Relaxed structures from a DFT study of Co on Ge's site at the 90° Shockley partial in Ge (Fd-3m)

They can include metastable forms and reference structures, such as a clean host or a free molecule. Learned potentials proposed many of the starting structures, and made any amorphous part.

The defect in the perfect supercell (CoGe575, charge -1, net moment 2 μB), relaxed in r2SCAN:
576
Lattice="20.8635 -19.6703 0 20.8635 19.6703 0 0 0 16.0607" pbc="T T T"
Ge 23.18 -16.393 -0.001
Ge 23.182 -13.934 0
Ge 18.543 -13.118 -0.001
Ge 25.5 -13.111 0.001
Ge 18.545 -10.658 0
Ge 25.503 -10.653 0.002
Ge 13.909 -9.837 -0.001
Ge 20.863 -9.836 0.001
Ge 27.82 -9.829 0.002
Ge 13.909 -7.377 -0.001
Ge 20.862 -7.377 0.001
Ge 27.806 -7.372 0.012
Ge 9.273 -6.556 -0.001
Ge 16.226 -6.557 0
Ge 23.18 -6.558 0.002
Ge 9.273 -4.097 0
Ge 16.227 -4.097 0.001
Ge 23.182 -4.099 0.001
Ge 30.135 -4.109 0.005
Ge 4.634 -3.278 -0.001
Ge 11.59 -3.275 0
Ge 18.545 -3.278 0.001
Ge 25.5 -3.281 -0.001
Ge 4.636 -0.818 -0.001
Ge 11.591 -0.816 0.001
Ge 18.545 -0.818 0.001
Ge 25.5 -0.822 -0.001
Ge 6.954 0.004 0
Ge 13.909 0.006 0.001
Ge 20.863 0.001 0.001
Ge 6.957 2.464 0.001
Ge 13.909 2.465 0.002
Ge 20.863 2.459 0.001
Ge 9.274 3.287 0.001
Ge 16.227 3.285 0.002
Ge 23.181 3.279 -0.001
Ge 9.278 5.748 0.002
Ge 16.225 5.744 0.002
Ge 23.181 5.737 -0.001
Ge 11.594 6.576 0.003
Ge 18.544 6.562 0.002
Ge 25.499 6.557 -0.001
Ge 18.541 9.021 -0.002
Ge 25.5 9.015 -0.001
Ge 20.86 9.836 0
Ge 13.924 9.863 0.023
Ge 27.819 12.294 -0.001
Ge 16.186 13.081 0.003
Ge 19.701 -16.396 2.006
Ge 19.704 -13.937 2.007
Ge 26.662 -13.93 2.009
Ge 15.067 -13.119 2.005
Ge 22.022 -13.115 2.008
Ge 15.068 -10.658 2.006
Ge 22.024 -10.656 2.009
Ge 28.985 -10.647 2.009
Ge 10.432 -9.837 2.006
Ge 17.385 -9.837 2.007
Ge 24.341 -9.834 2.01
Ge 31.302 -9.823 2.005
Ge 10.433 -7.377 2.006
Ge 17.385 -7.377 2.008
Ge 24.334 -7.376 2.014
Ge 31.302 -7.362 2.001
Ge 12.75 -6.556 2.007
Ge 19.703 -6.557 2.009
Ge 26.649 -6.557 2.016
Ge 33.64 -6.588 1.974
Ge 5.795 -4.097 2.006
Ge 12.75 -4.097 2.008
Ge 19.703 -4.098 2.009
Ge 26.657 -4.099 2.009
Ge 33.604 -4.126 1.985
Ge 8.113 -3.276 2.007
Ge 15.067 -3.276 2.008
Ge 22.022 -3.279 2.008
Ge 28.975 -3.281 2.005
Ge 35.921 -3.297 1.991
Ge 1.156 -0.823 2.005
Ge 8.114 -0.817 2.008
Ge 15.067 -0.816 2.009
Ge 22.022 -0.82 2.008
Ge 28.975 -0.824 2.006
Ge 35.927 -0.837 2
Ge 3.474 0 2.006
Ge 10.431 0.005 2.008
Ge 17.386 0.003 2.008
Ge 24.34 -0.001 2.007
Ge 31.297 -0.016 1.996
Ge 38.243 -0.01 2.002
Ge 31.296 2.446 2
Ge 38.247 2.45 2.005
Ge 3.477 2.458 2.007
Ge 10.433 2.465 2.009
Ge 17.386 2.462 2.009
Ge 24.34 2.457 2.007
Ge 5.795 3.282 2.008
Ge 12.75 3.287 2.01
Ge 19.704 3.281 2.009
Ge 26.658 3.277 2.005
Ge 33.613 3.268 2.002
Ge 12.751 5.746 2.009
Ge 19.703 5.739 2.008
Ge 26.658 5.735 2.006
Ge 33.613 5.729 2.004
Ge 8.116 6.565 2.01
Ge 15.073 6.556 2.016
Ge 22.022 6.558 2.007
Ge 28.977 6.554 2.005
Ge 15.071 9.011 2.015
Ge 22.022 9.017 2.006
Ge 28.978 9.013 2.006
Ge 17.387 9.835 2.013
Ge 24.34 9.835 2.006
Ge 17.385 12.293 1.998
Ge 24.341 12.294 2.006
Ge 19.703 13.108 2.007
Ge 26.659 13.114 2.006
Ge 19.697 15.566 2
Ge 22.016 16.389 2.004
Ge 20.863 -17.215 4.013
Ge 23.18 -16.392 4.015
Ge 16.227 -13.939 4.013
Ge 23.183 -13.933 4.016
Ge 18.544 -13.116 4.014
Ge 25.501 -13.111 4.016
Ge 11.591 -10.658 4.013
Ge 18.545 -10.657 4.015
Ge 25.503 -10.652 4.017
Ge 13.909 -9.837 4.014
Ge 20.863 -9.836 4.016
Ge 27.822 -9.832 4.017
Ge 13.909 -7.377 4.015
Ge 20.86 -7.377 4.019
Ge 27.821 -7.373 4.018
Ge 9.274 -6.556 4.013
Ge 16.225 -6.556 4.015
Ge 23.176 -6.557 4.021
Ge 30.142 -6.56 4.014
Ge 9.273 -4.097 4.015
Ge 16.226 -4.097 4.016
Ge 23.18 -4.098 4.017
Ge 30.136 -4.101 4.012
Ge 37.083 -4.105 4.004
Ge 4.634 -3.278 4.013
Ge 11.59 -3.276 4.015
Ge 18.543 -3.277 4.016
Ge 25.498 -3.279 4.016
Ge 32.458 -3.292 3.996
Ge 4.636 -0.819 4.014
Ge 11.591 -0.816 4.016
Ge 18.544 -0.818 4.016
Ge 25.499 -0.821 4.015
Ge 32.453 -0.832 4.006
Ge 39.405 -0.826 4.011
Ge 6.953 0.003 4.015
Ge 13.908 0.005 4.016
Ge 20.863 0.001 4.016
Ge 27.817 -0.002 4.013
Ge 34.77 -0.01 4.007
Ge 34.771 2.449 4.011
Ge 6.956 2.462 4.016
Ge 13.909 2.464 4.018
Ge 20.863 2.459 4.016
Ge 27.817 2.456 4.013
Ge 9.273 3.285 4.017
Ge 16.229 3.278 4.02
Ge 23.181 3.279 4.014
Ge 30.137 3.272 4.009
Ge 37.089 3.272 4.012
Ge 9.275 5.744 4.017
Ge 16.229 5.735 4.022
Ge 23.181 5.737 4.015
Ge 30.137 5.732 4.011
Ge 11.593 6.566 4.019
Ge 18.547 6.558 4.018
Ge 25.5 6.557 4.013
Ge 32.454 6.552 4.012
Ge 11.592 9.025 4.016
Ge 18.547 9.016 4.017
Ge 25.5 9.015 4.013
Ge 13.914 9.838 4.02
Ge 20.865 9.835 4.016
Ge 27.818 9.835 4.013
Ge 13.902 12.296 4.01
Ge 20.866 12.293 4.014
Ge 27.821 12.293 4.013
Ge 16.224 13.105 4.008
Ge 23.184 13.113 4.014
Ge 23.179 15.571 4.012
Ge 18.538 16.385 4.009
Ge 20.859 19.667 4.013
Ge 19.703 -16.395 6.021
Ge 19.705 -13.936 6.022
Ge 26.662 -13.929 6.024
Ge 15.067 -13.117 6.021
Ge 22.023 -13.114 6.023
Ge 15.068 -10.658 6.022
Ge 22.024 -10.655 6.024
Ge 28.982 -10.647 6.027
Ge 10.432 -9.837 6.021
Ge 17.386 -9.836 6.023
Ge 24.343 -9.834 6.025
Ge 10.432 -7.377 6.022
Ge 17.383 -7.377 6.024
Ge 24.343 -7.375 6.025
Ge 31.297 -7.37 6.029
Ge 12.749 -6.556 6.022
Ge 19.7 -6.556 6.024
Ge 26.663 -6.557 6.027
Ge 33.619 -6.561 6.023
Ge 5.796 -4.097 6.021
Ge 12.749 -4.097 6.023
Ge 19.702 -4.098 6.024
Ge 26.659 -4.098 6.022
Ge 33.609 -4.103 6.012
Ge 8.113 -3.276 6.022
Ge 15.067 -3.276 6.024
Ge 22.02 -3.278 6.023
Ge 28.979 -3.282 6.021
Ge 35.929 -3.288 6.016
Ge 1.158 -0.821 6.021
Ge 8.114 -0.817 6.023
Ge 15.067 -0.816 6.025
Ge 22.021 -0.819 6.023
Ge 28.976 -0.823 6.02
Ge 35.928 -0.828 6.017
Ge 3.476 0.001 6.022
Ge 10.431 0.005 6.024
Ge 17.386 0.001 6.026
Ge 24.339 0 6.022
Ge 31.295 -0.006 6.015
Ge 38.246 -0.006 6.019
Ge 3.478 2.459 6.022
Ge 10.433 2.464 6.025
Ge 17.386 2.459 6.028
Ge 24.34 2.459 6.022
Ge 31.294 2.453 6.017
Ge 38.248 2.453 6.02
Ge 5.796 3.282 6.024
Ge 12.75 3.286 6.026
Ge 19.705 3.279 6.025
Ge 26.658 3.279 6.02
Ge 33.613 3.273 6.019
Ge 12.75 5.745 6.027
Ge 19.705 5.737 6.025
Ge 26.658 5.737 6.021
Ge 33.613 5.732 6.02
Ge 8.117 6.564 6.026
Ge 15.07 6.562 6.028
Ge 22.023 6.557 6.023
Ge 28.977 6.555 6.019
Ge 15.067 9.02 6.03
Ge 22.025 9.015 6.023
Ge 28.978 9.014 6.02
Ge 10.438 9.841 6.028
Ge 17.387 9.836 6.024
Ge 24.343 9.835 6.022
Ge 17.384 12.296 6.018
Ge 24.347 12.294 6.02
Ge 19.704 13.111 6.02
Ge 26.663 13.114 6.02
Ge 19.701 15.57 6.018
Ge 22.019 16.39 6.02
Ge 20.864 -17.214 8.029
Ge 23.181 -16.391 8.03
Ge 16.227 -13.937 8.028
Ge 23.184 -13.932 8.031
Ge 18.545 -13.115 8.03
Ge 25.502 -13.11 8.032
Ge 11.591 -10.658 8.029
Ge 18.546 -10.656 8.03
Ge 25.505 -10.651 8.033
Ge 13.909 -9.837 8.029
Ge 20.864 -9.835 8.031
Ge 27.824 -9.83 8.037
Ge 13.908 -7.377 8.031
Ge 20.862 -7.376 8.031
Ge 27.825 -7.371 8.036
Ge 9.274 -6.556 8.03
Ge 16.225 -6.556 8.031
Ge 23.18 -6.556 8.031
Ge 30.147 -6.558 8.046
Ge 9.273 -4.097 8.03
Ge 16.226 -4.097 8.032
Ge 23.18 -4.098 8.03
Ge 30.136 -4.099 8.03
Ge 37.085 -4.102 8.029
Ge 4.636 -3.277 8.029
Ge 11.59 -3.275 8.031
Ge 18.544 -3.278 8.032
Ge 25.497 -3.279 8.029
Ge 32.457 -3.284 8.024
Ge 4.637 -0.818 8.03
Ge 11.591 -0.815 8.032
Ge 18.545 -0.819 8.033
Ge 25.498 -0.82 8.028
Ge 32.452 -0.826 8.023
Ge 39.407 -0.825 8.027
Ge 6.955 0.004 8.031
Ge 13.908 0.006 8.033
Ge 20.863 0.001 8.032
Ge 27.817 -0.001 8.027
Ge 34.771 -0.007 8.026
Ge 6.957 2.463 8.032
Ge 13.909 2.466 8.035
Ge 20.863 2.459 8.032
Ge 27.817 2.457 8.027
Ge 34.772 2.452 8.026
Ge 9.274 3.286 8.033
Ge 16.227 3.285 8.035
Ge 23.182 3.279 8.03
Ge 30.135 3.277 8.025
Ge 37.089 3.274 8.027
Ge 9.276 5.745 8.035
Ge 16.226 5.745 8.037
Ge 23.182 5.737 8.031
Ge 30.136 5.735 8.027
Ge 11.594 6.569 8.036
Ge 18.546 6.559 8.032
Ge 25.5 6.557 8.029
Ge 32.454 6.553 8.028
Ge 11.593 9.028 8.042
Ge 18.546 9.017 8.032
Ge 25.501 9.015 8.03
Ge 13.914 9.844 8.04
Ge 20.865 9.836 8.029
Ge 27.819 9.834 8.029
Ge 13.905 12.302 8.036
Ge 20.872 12.294 8.024
Ge 27.82 12.293 8.03
Ge 16.228 13.109 8.028
Ge 23.188 13.113 8.025
Ge 23.182 15.572 8.028
Ge 18.541 16.387 8.027
Ge 20.861 19.668 8.028
Ge 19.703 -16.394 10.037
Ge 19.706 -13.935 10.037
Ge 26.664 -13.927 10.04
Ge 15.067 -13.117 10.036
Ge 22.023 -13.113 10.038
Ge 15.068 -10.658 10.037
Ge 22.026 -10.654 10.039
Ge 28.988 -10.643 10.045
Ge 10.432 -9.837 10.037
Ge 17.386 -9.836 10.038
Ge 24.344 -9.833 10.041
Ge 10.432 -7.377 10.038
Ge 17.385 -7.377 10.038
Ge 24.341 -7.375 10.038
Ge 12.749 -6.556 10.038
Ge 19.703 -6.557 10.039
Ge 26.659 -6.555 10.041
Ge 5.796 -4.097 10.037
Ge 12.749 -4.097 10.039
Ge 19.704 -4.098 10.039
Ge 26.657 -4.098 10.035
Ge 33.603 -4.11 10.032
Ge 8.113 -3.276 10.038
Ge 15.067 -3.276 10.039
Ge 22.022 -3.279 10.039
Ge 28.974 -3.279 10.036
Ge 35.925 -3.291 10.04
Ge 1.159 -0.82 10.036
Ge 8.115 -0.816 10.039
Ge 15.068 -0.816 10.04
Ge 22.022 -0.82 10.039
Ge 28.974 -0.822 10.033
Ge 35.929 -0.832 10.034
Ge 3.476 0.002 10.037
Ge 10.432 0.007 10.04
Ge 17.386 0.003 10.04
Ge 24.341 -0.001 10.038
Ge 31.292 -0.002 10.029
Ge 38.245 -0.006 10.035
Ge 3.479 2.461 10.038
Ge 10.434 2.468 10.041
Ge 17.386 2.462 10.041
Ge 24.34 2.458 10.038
Ge 31.293 2.456 10.032
Ge 38.249 2.453 10.035
Ge 5.797 3.284 10.039
Ge 12.751 3.291 10.043
Ge 19.704 3.281 10.039
Ge 26.659 3.277 10.036
Ge 33.612 3.272 10.034
Ge 19.704 5.74 10.04
Ge 26.659 5.736 10.037
Ge 33.613 5.731 10.036
Ge 12.751 5.753 10.047
Ge 8.118 6.568 10.043
Ge 15.069 6.574 10.046
Ge 22.022 6.558 10.038
Ge 28.977 6.554 10.036
Ge 22.022 9.017 10.038
Ge 28.978 9.014 10.037
Ge 17.388 9.839 10.037
Ge 24.341 9.836 10.037
Ge 17.401 12.296 10.03
Ge 24.342 12.295 10.037
Ge 19.714 13.112 10.029
Ge 26.66 13.114 10.037
Ge 19.703 15.57 10.035
Ge 22.021 16.391 10.035
Ge 31.305 -9.816 10.053
Ge 31.311 -7.356 10.062
Ge 33.646 -6.57 10.07
Ge 15.064 9.037 10.059
Ge 20.864 -17.214 12.044
Ge 23.182 -16.39 12.046
Ge 16.227 -13.939 12.044
Ge 23.185 -13.931 12.046
Ge 18.544 -13.117 12.045
Ge 25.503 -13.108 12.048
Ge 11.591 -10.658 12.044
Ge 18.546 -10.657 12.046
Ge 25.508 -10.649 12.049
Ge 13.909 -9.837 12.044
Ge 20.864 -9.836 12.046
Ge 13.909 -7.377 12.046
Ge 20.863 -7.377 12.046
Ge 27.825 -7.367 12.047
Ge 9.273 -6.556 12.045
Ge 16.226 -6.556 12.046
Ge 23.18 -6.557 12.047
Ge 9.273 -4.096 12.045
Ge 16.227 -4.097 12.046
Ge 23.182 -4.098 12.046
Ge 30.135 -4.103 12.034
Ge 37.089 -4.116 12.046
Ge 4.635 -3.277 12.044
Ge 11.59 -3.275 12.046
Ge 18.544 -3.278 12.046
Ge 25.501 -3.281 12.046
Ge 32.454 -3.283 12.044
Ge 4.637 -0.817 12.045
Ge 11.591 -0.815 12.047
Ge 18.545 -0.818 12.047
Ge 25.5 -0.822 12.044
Ge 32.448 -0.824 12.035
Ge 39.407 -0.826 12.042
Ge 6.955 0.005 12.046
Ge 13.909 0.006 12.047
Ge 20.863 0.001 12.046
Ge 27.819 -0.003 12.044
Ge 34.768 -0.013 12.041
Ge 34.771 2.448 12.042
Ge 6.958 2.466 12.047
Ge 13.909 2.466 12.049
Ge 20.863 2.459 12.047
Ge 27.817 2.455 12.044
Ge 9.276 3.291 12.049
Ge 16.227 3.286 12.048
Ge 23.181 3.279 12.045
Ge 30.136 3.273 12.042
Ge 37.088 3.271 12.043
Ge 23.181 5.738 12.046
Ge 30.136 5.733 12.043
Ge 18.545 6.563 12.047
Ge 25.499 6.557 12.044
Ge 32.454 6.553 12.043
Ge 18.541 9.022 12.05
Ge 25.499 9.016 12.044
Ge 20.861 9.837 12.045
Ge 27.818 9.835 12.044
Ge 20.863 12.296 12.045
Ge 27.819 12.294 12.045
Ge 16.222 13.095 12.023
Ge 23.181 13.113 12.044
Ge 23.181 15.572 12.044
Ge 18.539 16.386 12.042
Ge 20.861 19.668 12.044
Ge 27.826 -9.825 12.053
Ge 30.15 -6.563 12.084
Ge 16.226 5.746 12.051
Ge 9.281 5.754 12.051
Ge 11.597 6.587 12.055
Ge 11.607 9.053 12.067
Ge 13.916 9.905 12.06
Ge 13.876 12.388 12.16
Ge 33.57 -4.247 14.004
Ge 35.88 -3.335 14.041
Ge 35.916 -0.859 14.045
Ge 31.295 -0.011 14.047
Ge 38.236 -0.021 14.049
Ge 31.294 2.45 14.05
Ge 38.243 2.443 14.05
Ge 33.612 3.27 14.049
Ge 19.7 15.568 14.049
Ge 19.699 -16.4 14.052
Ge 19.702 -13.939 14.052
Ge 26.668 -13.921 14.055
Ge 15.067 -13.118 14.051
Ge 22.021 -13.116 14.054
Ge 15.068 -10.658 14.052
Ge 22.023 -10.656 14.054
Ge 29.004 -10.625 14.059
Ge 10.432 -9.837 14.052
Ge 17.386 -9.837 14.053
Ge 24.342 -9.834 14.055
Ge 31.319 -9.757 14.065
Ge 10.432 -7.377 14.052
Ge 17.386 -7.377 14.053
Ge 24.34 -7.375 14.055
Ge 31.405 -7.267 14.085
Ge 12.75 -6.556 14.053
Ge 19.703 -6.557 14.054
Ge 26.659 -6.559 14.056
Co 33.615 -6.569 14.055
Ge 5.795 -4.097 14.052
Ge 12.75 -4.097 14.054
Ge 19.704 -4.098 14.054
Ge 26.663 -4.099 14.053
Ge 8.113 -3.276 14.053
Ge 15.067 -3.276 14.054
Ge 22.022 -3.279 14.054
Ge 28.984 -3.288 14.051
Ge 1.158 -0.821 14.051
Ge 8.114 -0.816 14.053
Ge 15.068 -0.816 14.055
Ge 22.023 -0.82 14.054
Ge 28.976 -0.829 14.05
Ge 3.477 0.002 14.052
Ge 10.432 0.006 14.054
Ge 17.386 0.003 14.054
Ge 24.341 -0.001 14.053
Ge 3.48 2.462 14.053
Ge 10.434 2.466 14.055
Ge 17.386 2.462 14.055
Ge 24.34 2.457 14.053
Ge 5.799 3.287 14.054
Ge 12.751 3.29 14.056
Ge 19.704 3.281 14.054
Ge 26.659 3.277 14.051
Ge 19.703 5.74 14.054
Ge 26.658 5.736 14.052
Ge 33.613 5.731 14.05
Ge 12.752 5.751 14.058
Ge 8.124 6.579 14.057
Ge 15.069 6.574 14.056
Ge 22.021 6.559 14.053
Ge 28.977 6.554 14.051
Ge 15.055 9.035 14.061
Ge 22.021 9.018 14.053
Ge 28.977 9.014 14.052
Ge 17.379 9.845 14.055
Ge 24.34 9.836 14.052
Ge 17.373 12.306 14.051
Ge 24.341 12.295 14.052
Ge 19.696 13.109 14.052
Ge 26.659 13.114 14.052
Ge 22.018 16.39 14.051
Ge 13.84 12.32 15.945
Ge 37.073 -4.128 16.043
Ge 32.465 -3.322 16.017
Ge 32.453 -0.851 16.047
Ge 20.861 -17.217 16.059
Ge 16.226 -13.941 16.058
Ge 11.591 -10.658 16.059
Ge 30.122 -6.568 16.053
Ge 39.402 -0.833 16.056
Ge 27.819 -0.004 16.057
Ge 34.767 -0.02 16.051
Ge 34.77 2.443 16.055
Ge 27.817 2.454 16.058
Ge 30.136 3.273 16.057
Ge 37.087 3.268 16.057
Ge 30.136 5.732 16.058
Ge 32.454 6.552 16.058
Ge 11.606 9.037 16.056
Ge 27.818 9.834 16.059
Ge 20.862 12.295 16.058
Ge 23.18 13.113 16.059
Ge 23.18 15.572 16.058
Ge 18.527 16.378 16.053
Ge 20.857 19.664 16.058
